Relaxed structures: P63/mmc MoS2(0001) on P-4m2 AlGaAs2(112) [zincblende (110)]

10 cells of MoS2(0001) on 2 of AlGaAs2(112), with [1-100] along [1-10]; the film is strained by +2.8% and +0.9% in the plane and −0.4% along its normal. The learned potential PET-MAD placed the film on the substrate, for up to three pairs of terminations. DFT then relaxed up to 6 Å on each side of the interface, with the rest of the substrate held and the rest of the film rigid, and the same atoms of each slab alone.

The strained slab of P63/mmc MoS2(0001) alone (40 Mo and 80 S atoms), relaxed in r2SCAN+rVV10:
120
Lattice="5.6511 0 0 0 16.0131 0 0 0 34.56" pbc="T T F"
S 2.637 0.382 6.511
S 5.463 1.983 6.511
S 2.637 3.584 6.511
S 5.463 5.185 6.511
S 2.637 6.787 6.511
S 5.463 8.388 6.511
S 2.637 9.989 6.511
S 5.463 11.59 6.511
S 2.637 13.192 6.511
S 5.463 14.793 6.511
Mo 4.516 0.382 8.047
Mo 1.691 1.983 8.047
Mo 4.516 3.584 8.047
Mo 1.691 5.185 8.047
Mo 4.516 6.787 8.047
Mo 1.691 8.388 8.047
Mo 4.516 9.989 8.047
Mo 1.691 11.59 8.047
Mo 4.517 13.192 8.047
Mo 1.691 14.793 8.047
S 2.638 0.381 9.583
S 5.463 1.983 9.583
S 2.638 3.584 9.584
S 5.463 5.185 9.584
S 2.638 6.786 9.583
S 5.463 8.387 9.583
S 2.638 9.989 9.583
S 5.463 11.59 9.583
S 2.638 13.191 9.583
S 5.464 14.793 9.583
S 4.518 0.38 12.649
S 1.693 1.982 12.649
S 4.518 3.583 12.649
S 1.693 5.184 12.649
S 4.518 6.786 12.649
S 1.693 8.387 12.649
S 4.518 9.988 12.649
S 1.693 11.589 12.649
S 4.518 13.191 12.649
S 1.693 14.792 12.649
Mo 2.639 0.381 14.19
Mo 5.464 1.982 14.19
Mo 2.639 3.583 14.19
Mo 5.464 5.185 14.19
Mo 2.639 6.786 14.19
Mo 5.464 8.387 14.19
Mo 2.639 9.989 14.19
Mo 5.464 11.59 14.19
Mo 2.639 13.191 14.19
Mo 5.464 14.792 14.19
S 4.517 0.38 15.732
S 1.692 1.981 15.732
S 4.517 3.583 15.732
S 1.692 5.184 15.732
S 4.517 6.785 15.732
S 1.692 8.387 15.732
S 4.517 9.988 15.732
S 1.692 11.589 15.732
S 4.517 13.191 15.732
S 1.692 14.792 15.732
S 2.638 0.382 18.824
S 5.463 1.983 18.824
S 2.638 3.584 18.824
S 5.463 5.186 18.824
S 2.638 6.787 18.824
S 5.463 8.388 18.824
S 2.638 9.989 18.824
S 5.463 11.591 18.824
S 2.638 13.192 18.824
S 5.463 14.793 18.824
Mo 4.518 0.381 20.365
Mo 1.692 1.982 20.365
Mo 4.518 3.583 20.365
Mo 1.692 5.184 20.365
Mo 4.518 6.786 20.365
Mo 1.692 8.387 20.365
Mo 4.518 9.988 20.365
Mo 1.692 11.59 20.365
Mo 4.518 13.191 20.365
Mo 1.692 14.792 20.365
S 2.639 0.38 21.907
S 5.464 1.981 21.907
S 2.639 3.583 21.907
S 5.464 5.184 21.907
S 2.639 6.785 21.907
S 5.464 8.386 21.907
S 2.639 9.988 21.907
S 5.464 11.589 21.907
S 2.639 13.19 21.907
S 5.464 14.792 21.907
S 4.522 0.381 24.952
S 1.696 1.982 24.952
S 4.522 3.583 24.952
S 1.696 5.185 24.952
S 4.522 6.786 24.952
S 1.696 8.387 24.952
S 4.522 9.989 24.952
S 1.696 11.59 24.952
S 4.522 13.191 24.952
S 1.696 14.793 24.952
Mo 2.642 0.38 26.494
Mo 5.467 1.981 26.494
Mo 2.642 3.582 26.494
Mo 5.467 5.184 26.494
Mo 2.642 6.785 26.494
Mo 5.467 8.386 26.494
Mo 2.642 9.988 26.494
Mo 5.467 11.589 26.494
Mo 2.642 13.19 26.494
Mo 5.467 14.791 26.494
S 4.521 0.38 28.034
S 1.696 1.981 28.034
S 4.521 3.583 28.034
S 1.696 5.184 28.034
S 4.521 6.785 28.034
S 1.696 8.386 28.034
S 4.521 9.988 28.034
S 1.696 11.589 28.034
S 4.521 13.19 28.034
S 1.696 14.792 28.034
